Relaxed structures: P31c Ge3N4(10-10) on P41212 SiO2(100)

2 cells of Ge3N4(10-10) on 3 of SiO2(100), with [1-210] along [011]; the film is strained by +3.6% and +1.0% in the plane and −1.6% along its normal. The learned potential PET-MAD placed the film on the substrate, for up to three pairs of terminations. DFT then relaxed up to 6 Å on each side of the interface, with the rest of the substrate held and the rest of the film rigid, and the same atoms of each slab alone.

The interface (72 Ge, 96 N, 96 O and 48 Si atoms), relaxed in r2SCAN+rVV10:
312
Lattice="4.9536 6.8552 0 -9.9073 6.8552 0 0 0 53.76" pbc="T T F"
O -3.817 3.572 7.154
O 1.137 3.572 7.154
O -3.817 10.427 7.154
O -4.325 6.293 7.633
O 0.629 6.293 7.633
O -4.325 13.148 7.633
O -6.868 5.474 7.713
O -1.915 5.474 7.713
O 3.039 5.474 7.713
Si -3.462 4.84 7.917
Si 1.492 4.84 7.917
Si -3.462 11.696 7.917
Si -5.82 6.593 7.959
Si -0.867 6.593 7.959
Si 4.087 6.593 7.959
O -1.288 1.179 8.425
O -6.242 8.034 8.425
O -1.288 8.034 8.425
O -3.611 4.765 9.574
O 1.343 4.765 9.574
O -3.611 11.62 9.574
Si -1.517 1.758 9.95
Si -6.471 8.613 9.95
Si -1.517 8.613 9.95
O -3.048 2.177 10.146
O -8.001 9.032 10.146
O -3.048 9.032 10.146
O -0.561 3.012 10.233
O -5.515 9.867 10.233
O -0.561 9.867 10.233
Si -3.976 3.47 10.456
Si 0.978 3.47 10.456
Si -3.976 10.325 10.456
O -6.112 7.317 10.858
O -1.158 7.317 10.858
O 3.796 7.317 10.858
O -3.779 3.877 12.006
O 1.174 3.877 12.006
O -3.779 10.733 12.006
Si -5.918 6.855 12.401
Si -0.964 6.855 12.401
Si 3.989 6.855 12.401
O -4.385 6.405 12.611
O 0.569 6.405 12.611
O -4.385 13.261 12.611
O -6.862 5.591 12.739
O -1.908 5.591 12.739
O 3.046 5.591 12.739
Si -3.441 5.141 12.949
Si 1.512 5.141 12.949
Si -3.441 11.997 12.949
O -1.303 1.264 13.345
O -6.256 8.119 13.345
O -1.303 8.119 13.345
O -3.651 4.691 14.482
O 1.302 4.691 14.482
O -3.651 11.547 14.482
Si -1.512 1.714 14.878
Si -6.466 8.569 14.878
Si -1.513 8.569 14.878
O -3.046 2.164 15.088
O -7.999 9.019 15.088
O -3.046 9.019 15.088
O -0.569 2.978 15.216
O -5.523 9.833 15.216
O -0.569 9.833 15.216
Si -3.989 3.428 15.426
Si 0.964 3.428 15.426
Si -3.989 10.283 15.426
O -6.128 7.305 15.822
O -1.174 7.305 15.822
O 3.779 7.305 15.822
O -3.779 3.877 16.959
O 1.174 3.877 16.959
O -3.779 10.733 16.959
Si -5.918 6.855 17.355
Si -0.964 6.855 17.355
Si 3.989 6.855 17.355
O -4.385 6.405 17.565
O 0.569 6.405 17.565
O -4.385 13.261 17.565
O -6.862 5.591 17.693
O -1.908 5.591 17.693
O 3.046 5.591 17.693
Si -3.441 5.141 17.903
Si 1.512 5.141 17.903
Si -3.441 11.997 17.903
O -1.303 1.264 18.298
O -6.256 8.119 18.298
O -1.303 8.119 18.298
O -3.651 4.691 19.436
O 1.302 4.691 19.436
O -3.651 11.547 19.436
Si -1.512 1.714 19.832
Si -6.466 8.569 19.832
Si -1.513 8.569 19.832
O -3.046 2.164 20.042
O -7.999 9.019 20.042
O -3.046 9.019 20.042
O -0.569 2.978 20.17
O -5.523 9.833 20.17
O -0.569 9.833 20.17
Si -3.989 3.428 20.38
Si 0.964 3.428 20.38
Si -3.989 10.283 20.38
O -6.126 7.174 20.606
O -1.213 7.271 20.764
O 3.636 7.39 20.895
O -3.601 3.739 21.928
O 1.025 3.989 21.907
O -3.683 10.755 21.925
Si -5.738 6.786 22.131
O -4.311 13.243 22.072
Si 4.03 6.632 22.244
O 3.04 5.348 22.336
Si -1.01 6.96 22.338
O -4.321 6.102 22.399
O 0.59 6.598 22.54
O -6.845 5.756 22.717
O -5.521 8.266 22.749
Si 1.5 5.307 22.77
O -1.844 5.651 22.835
Si -3.422 12.108 22.811
Si -3.331 4.967 22.949
O -0.722 2.777 23.065
O -1.327 8.348 23.107
O -7.713 9.25 23.509
Si 0.76 3.059 23.748
O 3.736 7.211 23.726
Si -6.251 8.802 24.064
O 1.118 4.615 24.24
Si -1.193 1.828 24.329
O -4.009 12.07 24.34
O -3.616 4.403 24.472
Si -1.74 8.829 24.618
O -5.366 9.965 24.739
O -2.61 10.165 24.844
O -2.85 7.643 24.918
O -2.622 2.046 24.958
O -6.463 7.506 24.98
O 0.179 2.285 25.156
O -0.265 9.19 25.257
Si -4.054 10.757 25.324
Si -3.792 3.067 25.437
Ge 1.481 3.864 26.634
Ge -3.334 7.426 26.594
Ge -6.804 7.602 26.697
N -7.179 9.455 26.948
N -2.068 6.168 27.049
N -3.351 3.41 27.089
N -4.289 10.646 27.087
N 2.683 5.194 27.174
N -8.063 6.505 27.214
N -5 7.432 27.295
N -2.155 8.727 27.331
N -0.115 4.052 27.376
Ge -1.929 4.46 27.475
N 0.734 7.564 27.703
Ge -6.02 10.695 27.744
Ge -1.042 7.396 27.973
Ge 1.975 6.385 28.4
Ge -3.021 9.954 28.354
Ge 1.492 9.066 28.554
Ge -7.917 6.17 28.949
Ge -4.922 7.387 29.14
N 2.894 7.873 29.099
Ge 0.079 3.942 29.237
N -2.156 11.335 29.253
N -1.783 4.133 29.356
N -3.871 8.829 29.627
N -6.261 10.471 29.576
N 0.764 2.335 29.704
N 1.174 5.316 29.699
N -4.224 5.76 29.66
N -1.393 7.03 29.727
N -6.683 7.441 29.689
N 0.224 9.582 29.813
N -4.627 13.059 29.868
Ge -0.491 1.011 30.13
Ge -5.46 4.427 30.139
Ge -2.462 5.631 30.22
Ge -7.342 9.062 30.206
Ge -0.568 8.213 30.819
Ge -5.475 11.665 30.762
Ge -3.623 9.081 31.416
Ge 1.348 5.651 31.463
N 3.137 5.657 31.826
N 0.63 7.3 31.847
N -1.817 9.085 31.826
N -4.324 10.727 31.847
N -0.618 1.456 31.947
N -5.572 4.883 31.947
N -2.557 5.693 32.041
N -7.511 9.12 32.041
N 0.266 4.427 32.351
N -4.688 7.855 32.351
Ge 0.661 2.628 32.611
Ge -4.292 6.055 32.611
Ge 3.757 6.926 33.033
Ge -1.196 10.353 33.033
Ge -1.199 5.212 33.208
Ge -6.153 8.639 33.208
Ge 0.664 7.769 33.629
Ge -4.29 11.197 33.629
N 0.268 9.568 33.889
N -4.685 12.995 33.889
N 2.397 7.405 34.2
N -2.557 10.833 34.2
N -0.62 6.598 34.29
N -5.574 10.026 34.29
N 0.628 2.158 34.394
N -1.817 3.943 34.416
N -4.326 5.586 34.394
N -6.771 7.371 34.416
Ge -3.624 3.925 34.816
Ge -8.578 7.353 34.816
Ge -0.529 3.101 35.458
Ge -5.483 6.528 35.458
Ge 2.544 7.366 36.037
Ge -2.409 10.793 36.037
Ge -0.452 6.164 36.075
Ge -5.406 9.591 36.075
N 0.37 4.509 36.299
N -4.584 7.936 36.299
N -1.383 1.939 36.617
N -3.86 3.652 36.616
N -6.337 5.366 36.617
N 3.245 5.771 36.633
N -8.813 7.079 36.616
N 0.767 7.485 36.6
N -1.709 9.198 36.633
N -4.186 10.912 36.6
N -2.108 6.221 36.932
N -7.061 9.649 36.932
Ge 2.026 4.45 37.155
Ge -2.928 7.877 37.155
Ge 0.069 9.079 37.197
Ge -4.885 12.507 37.197
Ge -3.006 4.813 37.776
Ge -7.96 8.241 37.776
Ge -1.146 2.211 38.418
Ge -6.099 5.639 38.418
N 0.66 2.229 38.818
N -1.847 3.872 38.839
N -4.293 5.657 38.818
N -6.8 7.3 38.839
N 1.859 4.883 38.939
N -3.095 8.311 38.939
N -0.08 9.12 39.032
N -5.034 12.548 39.032
N 2.743 7.855 39.343
N -2.211 11.282 39.343
Ge 3.138 6.055 39.603
Ge -1.815 9.483 39.603
Ge 1.28 3.498 40.025
Ge -3.673 6.926 40.025
Ge 1.278 8.639 40.2
Ge -3.676 12.067 40.2
Ge -1.813 4.342 40.621
Ge -6.767 7.769 40.621
N -2.209 6.14 40.881
N -7.162 9.568 40.881
N -0.08 3.978 41.192
N -5.034 7.405 41.192
N -3.097 3.171 41.282
N -8.051 6.598 41.282
N 3.104 5.586 41.385
N 0.659 7.371 41.407
N -1.849 9.014 41.385
N -4.294 10.798 41.407
Ge -1.129 7.371 41.765
Ge -6.083 10.798 41.765
Ge 1.931 6.528 42.446
Ge -3.023 9.956 42.446
Ge 0.055 3.956 43.015
Ge -4.899 7.383 43.015
Ge -2.979 2.73 43.114
Ge -7.933 6.158 43.114
N 2.718 7.891 43.433
N -2.235 11.318 43.433
N -1.322 7.069 43.536
N -6.276 10.497 43.536
N -1.726 4.069 43.555
N 1.07 5.378 43.575
N -6.68 7.496 43.555
N -3.884 8.805 43.575
N 0.752 2.513 43.899
N -4.202 5.941 43.899
Ge -2.398 5.692 43.993
Ge -7.351 9.12 43.993
N 0.387 9.635 44.086
N -4.566 13.062 44.086
Ge 3.965 7.403 44.786
Ge -0.499 8.171 44.774
Ge -0.989 10.831 44.786
Ge -5.452 11.598 44.774
Ge 1.475 5.675 45.344
Ge -3.479 9.102 45.344
N 3.223 5.839 45.583
N -1.731 9.267 45.583
Ge 0.513 2.674 45.822
Ge -4.44 6.101 45.822
N -2.54 5.74 45.915
N -7.494 9.167 45.915
N 0.276 7.003 45.993
N -4.678 10.431 45.993
N -0.804 1.625 46.197
N -5.758 5.053 46.197
N 0.458 4.438 46.376
N -4.496 7.865 46.376
Ge -0.877 5.666 46.455
Ge -5.83 9.093 46.455

The strained slab of P31c Ge3N4(10-10) alone (72 Ge and 96 N atoms), relaxed in r2SCAN+rVV10:
168
Lattice="4.9536 6.8552 0 -9.9073 6.8552 0 0 0 33.6" pbc="T T F"
Ge 1.652 3.884 6.931
Ge -3.302 7.312 6.931
N -1.983 6.079 7.07
N -6.936 9.506 7.07
N -3.236 3.256 7.206
N -8.191 6.683 7.206
N 2.81 5.207 7.434
N -2.144 8.635 7.434
N -0.014 3.964 7.487
N -4.968 7.392 7.487
Ge -1.915 4.309 7.58
Ge -6.869 7.736 7.58
N 0.806 7.484 7.839
N -4.148 10.911 7.838
Ge -0.946 7.31 8.066
Ge -5.899 10.737 8.066
Ge 2.038 6.384 8.637
Ge 1.544 9.052 8.633
Ge -2.915 9.811 8.637
Ge -3.41 12.479 8.634
N 2.913 7.847 9.337
N -2.04 11.274 9.337
Ge 0.145 3.903 9.396
Ge -4.809 7.331 9.396
N -1.663 4.15 9.507
N -6.616 7.577 9.507
N -1.338 7.004 9.838
N -6.291 10.432 9.838
N 0.803 2.279 9.864
N 1.225 5.273 9.879
N -4.15 5.706 9.864
N -3.729 8.701 9.879
N 0.278 9.528 9.969
N -4.676 12.956 9.969
Ge -0.453 0.944 10.296
Ge -5.406 4.372 10.296
Ge -2.366 5.591 10.396
Ge -7.32 9.018 10.396
Ge -0.492 8.166 10.966
Ge -5.445 11.593 10.966
Ge 1.403 5.581 11.646
Ge -3.55 9.009 11.646
N 3.193 5.583 12.009
N 0.686 7.226 12.03
N -1.761 9.011 12.009
N -4.267 10.654 12.03
N -0.562 1.382 12.13
N -5.516 4.81 12.13
N -2.501 5.619 12.224
N -7.455 9.047 12.224
N 0.322 4.354 12.534
N -4.631 7.781 12.534
Ge 0.718 2.554 12.794
Ge -4.236 5.982 12.794
Ge 3.813 6.852 13.216
Ge -1.14 10.28 13.216
Ge -1.143 5.138 13.391
Ge -6.096 8.566 13.391
Ge 0.72 7.696 13.812
Ge -4.234 11.123 13.812
N 0.324 9.494 14.072
N -4.629 12.922 14.072
N 2.453 7.332 14.383
N -2.501 10.759 14.383
N -0.564 6.525 14.473
N -5.518 9.952 14.473
N 0.684 2.085 14.576
N -1.761 3.869 14.598
N -4.27 5.513 14.576
N -6.715 7.297 14.598
Ge -3.568 3.852 14.999
Ge -8.521 7.279 14.999
Ge -0.473 3.027 15.641
Ge -5.426 6.455 15.641
Ge 2.601 7.292 16.22
Ge -2.353 10.72 16.22
Ge -0.396 6.09 16.258
Ge -5.349 9.518 16.258
N 0.426 4.435 16.482
N -4.527 7.863 16.482
N -1.327 1.865 16.8
N -3.803 3.578 16.799
N -6.281 5.293 16.8
N 3.301 5.697 16.816
N -8.757 7.006 16.799
N 0.823 7.411 16.782
N -1.652 9.125 16.816
N -4.13 10.839 16.782
N -2.052 6.148 17.115
N -7.005 9.575 17.115
Ge 2.082 4.376 17.338
Ge -2.872 7.804 17.338
Ge 0.125 9.006 17.38
Ge -4.829 12.433 17.38
Ge -2.95 4.74 17.959
Ge -7.904 8.167 17.959
Ge -1.09 2.138 18.601
Ge -6.043 5.565 18.601
N 0.716 2.156 19.001
N -1.791 3.799 19.021
N -4.237 5.583 19.001
N -6.744 7.226 19.021
N 1.915 4.81 19.122
N -3.039 8.237 19.122
N -0.024 9.047 19.215
N -4.978 12.474 19.215
N 2.799 7.781 19.526
N -2.155 11.209 19.526
Ge 3.195 5.982 19.786
Ge -1.759 9.409 19.786
Ge 1.337 3.425 20.208
Ge -3.617 6.852 20.208
Ge 1.334 8.566 20.383
Ge -3.62 11.994 20.383
Ge -1.757 4.268 20.804
Ge -6.71 7.696 20.804
N -2.152 6.067 21.064
N -7.106 9.494 21.064
N -0.024 3.904 21.375
N -4.977 7.332 21.375
N -3.041 3.097 21.465
N -7.994 6.525 21.465
N 3.161 5.513 21.568
N 0.716 7.297 21.59
N -1.793 8.94 21.568
N -4.238 10.725 21.59
Ge -1.073 7.297 21.948
Ge -6.027 10.725 21.948
Ge 1.987 6.455 22.628
Ge -2.967 9.882 22.628
Ge 0.111 3.882 23.198
Ge -4.843 7.31 23.198
Ge -2.923 2.657 23.297
Ge -7.877 6.084 23.297
N 2.774 7.817 23.616
N -2.179 11.245 23.616
N -1.67 3.995 23.738
N -1.266 6.995 23.718
N -6.624 7.423 23.738
N -6.219 10.423 23.718
N 1.126 5.304 23.758
N -3.828 8.732 23.758
N 0.808 2.439 24.082
N -4.145 5.867 24.082
Ge -2.341 5.619 24.175
Ge -7.295 9.046 24.175
N 0.444 9.561 24.269
N -4.51 12.989 24.269
Ge 4.021 7.33 24.968
Ge -0.443 8.097 24.956
Ge -0.933 10.758 24.968
Ge -5.396 11.525 24.956
Ge 1.531 5.601 25.526
Ge -3.423 9.029 25.526
N 3.279 5.765 25.765
N -1.675 9.193 25.765
Ge 0.57 2.6 26.005
Ge -4.384 6.028 26.005
N -2.484 5.666 26.098
N -7.438 9.094 26.098
N 0.332 6.93 26.176
N -4.622 10.358 26.176
N -0.748 1.552 26.38
N -5.702 4.979 26.38
N 0.514 4.364 26.559
Ge -0.82 5.592 26.638
N -4.44 7.792 26.559
Ge -5.774 9.02 26.638

The interface (72 Ge, 96 N, 96 O and 48 Si atoms), relaxed in r2SCAN+rVV10:
312
Lattice="4.9536 6.8552 0 -9.9073 6.8552 0 0 0 56" pbc="T T F"
O -6.232 7.179 7.082
O -1.278 7.179 7.082
O 3.676 7.179 7.082
Si -5.951 7.031 8.559
Si -0.997 7.031 8.559
Si 3.956 7.031 8.559
O -9.335 6.581 9.029
O -4.381 6.581 9.029
O 0.573 6.581 9.029
O -6.78 5.717 9.342
O -1.826 5.717 9.342
O 3.128 5.717 9.342
O -1.304 1.395 9.629
Si -3.35 5.606 9.634
Si 1.604 5.606 9.634
O -6.258 8.251 9.629
O -1.305 8.251 9.629
Si -3.35 12.461 9.634
O -3.793 4.533 10.682
O 1.16 4.533 10.682
O -3.793 11.389 10.682
Si -1.573 1.703 11.168
Si -6.527 8.559 11.168
Si -1.573 8.559 11.168
O -8.092 8.934 11.402
O -3.138 8.934 11.402
O 1.815 8.934 11.402
O -0.68 2.967 11.648
O -5.633 9.822 11.648
O -0.68 9.822 11.648
Si -4.078 3.332 11.758
Si 0.876 3.332 11.758
Si -4.078 10.187 11.758
O -6.164 7.269 12.081
O -1.21 7.269 12.081
O 3.744 7.269 12.081
O -3.779 3.877 13.232
O 1.174 3.877 13.232
O -3.779 10.733 13.232
Si -5.918 6.855 13.628
Si -0.964 6.855 13.628
Si 3.989 6.855 13.628
O -4.385 6.405 13.838
O 0.569 6.405 13.838
O -4.385 13.261 13.838
O -6.862 5.591 13.966
O -1.908 5.591 13.966
O 3.046 5.591 13.966
Si -3.441 5.141 14.176
Si 1.512 5.141 14.176
Si -3.441 11.997 14.176
O -1.303 1.264 14.571
O -6.256 8.119 14.571
O -1.303 8.119 14.571
O -3.651 4.691 15.709
O 1.302 4.691 15.709
O -3.651 11.547 15.709
Si -1.512 1.714 16.105
Si -6.466 8.569 16.105
Si -1.513 8.569 16.105
O -3.046 2.164 16.315
O -7.999 9.019 16.315
O -3.046 9.019 16.315
O -0.569 2.978 16.443
O -5.523 9.833 16.443
O -0.569 9.833 16.443
Si -3.989 3.428 16.653
Si 0.964 3.428 16.653
Si -3.989 10.283 16.653
O -6.128 7.305 17.048
O -1.174 7.305 17.048
O 3.779 7.305 17.048
O -3.779 3.877 18.186
O 1.174 3.877 18.186
O -3.779 10.733 18.186
Si -5.918 6.855 18.581
Si -0.964 6.855 18.581
Si 3.989 6.855 18.581
O -4.385 6.405 18.791
O 0.569 6.405 18.791
O -4.385 13.261 18.791
O -6.862 5.591 18.919
O -1.908 5.591 18.919
O 3.046 5.591 18.919
Si -3.441 5.141 19.13
Si 1.512 5.141 19.13
Si -3.441 11.997 19.13
O -1.303 1.264 19.525
O -6.256 8.119 19.525
O -1.303 8.119 19.525
O -3.651 4.691 20.663
O 1.302 4.691 20.663
O -3.651 11.547 20.663
Si -1.512 1.714 21.058
Si -6.466 8.569 21.058
Si -1.513 8.569 21.058
O -3.046 2.164 21.268
O -7.999 9.019 21.268
O -3.046 9.019 21.268
O -0.569 2.978 21.396
O -5.523 9.833 21.396
O -0.569 9.833 21.396
Si -3.989 3.428 21.606
Si 0.964 3.428 21.606
Si -3.989 10.283 21.606
O -1.213 7.352 22.092
O 3.653 7.397 22.147
O -6.092 7.492 22.18
O -3.783 3.834 23.15
O 1.161 3.918 23.101
O -3.736 10.737 23.108
O -9.286 6.452 23.436
O -6.719 5.479 23.524
O -4.196 6.394 23.543
Si -5.75 6.761 23.576
Si -0.941 6.756 23.579
Si 4 6.826 23.63
O 0.634 6.411 23.69
Si -3.324 12.122 23.826
O -1.819 5.423 23.856
O 3.076 5.511 23.918
Si -3.395 5.086 24.1
Si 1.515 5.132 24.086
O -1.221 7.797 24.762
O -1.179 0.938 24.887
O -8.169 8.977 24.863
O -6.068 7.531 24.989
O -5.504 10.013 25.038
Si -6.642 8.962 25.428
O -3.515 11.825 25.385
O 1.077 4.564 25.571
O -3.852 4.883 25.626
O -3.048 9.227 25.729
Si -4.126 10.412 25.832
O -2.828 2.622 25.895
Si 1.046 3.014 26.06
Si -1.582 8.64 26.076
Si -1.69 1.574 26.331
O -0.473 9.746 26.367
O -0.278 2.443 26.722
Si -3.929 3.581 26.66
O -7.328 9.647 26.914
O -4.59 10.644 27.315
N 2.729 7.328 27.488
O -3.67 3.804 28.185
Ge -1.932 7.61 28.294
Ge 1.399 6.774 28.43
Ge -7.064 10.526 28.659
N 1.491 4.982 28.765
Ge -3.766 10.55 28.876
N -0.248 7.359 29.136
N -3.155 8.824 29.096
N -3.037 6.276 29.157
N -2.374 11.631 29.322
N 1.677 2.525 29.501
N -6.012 7.486 29.464
N -5.491 10.731 29.53
N -1.258 3.562 29.901
Ge -4.264 7.53 29.875
Ge 0.532 3.886 30
Ge -2.389 4.972 30.307
Ge -7.233 8.268 30.559
Ge -0.348 7.534 31.003
Ge -2.211 2.283 31.119
Ge -7.413 5.276 31.08
Ge -5.458 10.889 31.342
N -3.344 3.708 31.36
N -8.22 6.925 31.364
N 1.54 7.538 31.363
N -1.448 6.123 31.604
N 0.988 4.492 31.711
N -3.971 7.764 31.702
N -1.13 9.074 31.687
N -3.648 10.797 31.744
N 3.818 5.705 31.753
N -6.503 9.484 31.81
N -5.775 5.247 31.985
N -0.679 1.856 32.051
Ge 0.078 0.17 32.245
Ge -4.955 3.604 32.227
Ge 2.055 5.929 32.235
Ge -2.923 9.174 32.258
Ge -4.841 6.633 32.846
Ge 0.204 3.3 32.889
Ge -1.722 5.833 33.422
Ge -6.696 9.231 33.564
N 1.419 2.378 33.894
N -1.028 4.163 33.915
N -3.535 5.806 33.894
N -5.982 7.591 33.915
N 0.22 10.007 34.016
N -4.733 13.435 34.016
N 2.159 5.77 34.109
N -2.795 9.198 34.109
N -0.664 7.036 34.419
N -5.618 10.464 34.419
Ge 3.894 5.408 34.68
Ge -1.059 8.835 34.68
Ge 0.799 1.11 35.102
Ge -4.155 4.537 35.102
Ge 0.801 6.251 35.276
Ge -4.153 9.679 35.276
Ge -1.062 3.694 35.697
Ge -6.016 7.121 35.697
N -0.666 1.895 35.958
N -5.62 5.323 35.958
N -2.795 4.058 36.268
N -7.749 7.485 36.268
N 0.222 4.865 36.358
N -4.732 8.292 36.358
N 3.928 5.877 36.462
N 1.419 7.52 36.484
N -1.026 9.305 36.462
N -3.534 10.948 36.484
Ge 3.226 7.538 36.884
Ge -1.728 10.966 36.884
Ge 0.131 8.362 37.526
Ge -4.823 11.79 37.526
Ge -2.942 4.097 38.105
Ge 0.054 5.299 38.143
Ge -7.896 7.525 38.105
Ge -4.9 8.727 38.143
N -0.768 6.954 38.367
N -5.722 10.382 38.367
N 1.311 2.265 38.701
N -1.165 3.978 38.668
N -3.643 5.692 38.701
N -6.119 7.406 38.668
N 3.462 7.811 38.684
N 0.985 9.524 38.686
N -1.492 11.239 38.684
N -3.969 12.952 38.686
N 1.71 5.242 39
N -3.244 8.669 39
Ge 2.53 3.586 39.224
Ge -2.424 7.013 39.224
Ge -0.467 2.384 39.265
Ge -5.42 5.811 39.265
Ge 2.608 6.65 39.844
Ge -2.345 10.077 39.844
Ge 0.748 9.252 40.486
Ge -4.206 12.679 40.486
N 3.896 5.806 40.886
N 1.449 7.591 40.907
N -1.058 9.234 40.886
N -3.505 11.018 40.907
N -2.257 6.58 41.007
N -7.21 10.007 41.007
N -0.318 2.343 41.101
N -5.271 5.77 41.101
N -3.141 3.608 41.411
N -8.095 7.036 41.411
Ge 1.417 1.98 41.671
Ge -3.536 5.408 41.671
Ge 3.275 4.537 42.093
Ge -1.678 7.965 42.093
Ge -1.676 2.823 42.268
Ge -6.629 6.251 42.268
Ge 1.415 7.121 42.689
Ge -3.539 10.549 42.689
N 1.811 5.323 42.949
N -3.143 8.75 42.949
N -0.318 7.485 43.26
N -5.272 10.913 43.26
N 2.699 8.292 43.35
N -2.255 11.72 43.35
N 1.451 2.449 43.453
N -1.057 4.092 43.475
N -3.503 5.877 43.453
N -6.011 7.52 43.475
Ge 0.731 4.092 43.833
Ge -4.222 7.52 43.833
Ge -2.329 4.935 44.514
Ge -7.282 8.362 44.514
Ge -0.453 7.507 45.083
Ge -5.406 10.935 45.083
Ge -2.372 1.877 45.183
Ge -7.326 5.305 45.183
N -3.116 3.572 45.502
N -8.07 7 45.502
N 0.924 4.394 45.604
N -1.468 6.085 45.643
N 1.329 7.394 45.623
N -4.03 7.822 45.604
N -6.421 9.513 45.643
N -3.625 10.822 45.623
N 3.804 5.522 45.968
N -1.15 8.95 45.968
Ge 2 5.771 46.061
Ge -2.954 9.198 46.061
N -0.785 1.828 46.154
N -5.739 5.256 46.154
Ge 0.101 3.292 46.842
Ge -4.853 6.72 46.842
Ge -4.362 4.06 46.854
Ge -9.316 7.487 46.854
Ge -1.872 5.788 47.412
Ge -6.826 9.216 47.412
N 1.333 2.196 47.651
N -3.621 5.624 47.651
Ge -0.912 8.789 47.89
Ge -5.865 12.217 47.89
N 2.142 5.723 47.983
N -2.811 9.151 47.983
N -0.674 4.46 48.061
N -5.628 7.887 48.061
N 0.406 9.838 48.265
N -4.547 13.265 48.265
N -0.856 7.025 48.445
N -5.809 10.453 48.445
Ge 0.478 5.797 48.523
Ge -4.475 9.225 48.523
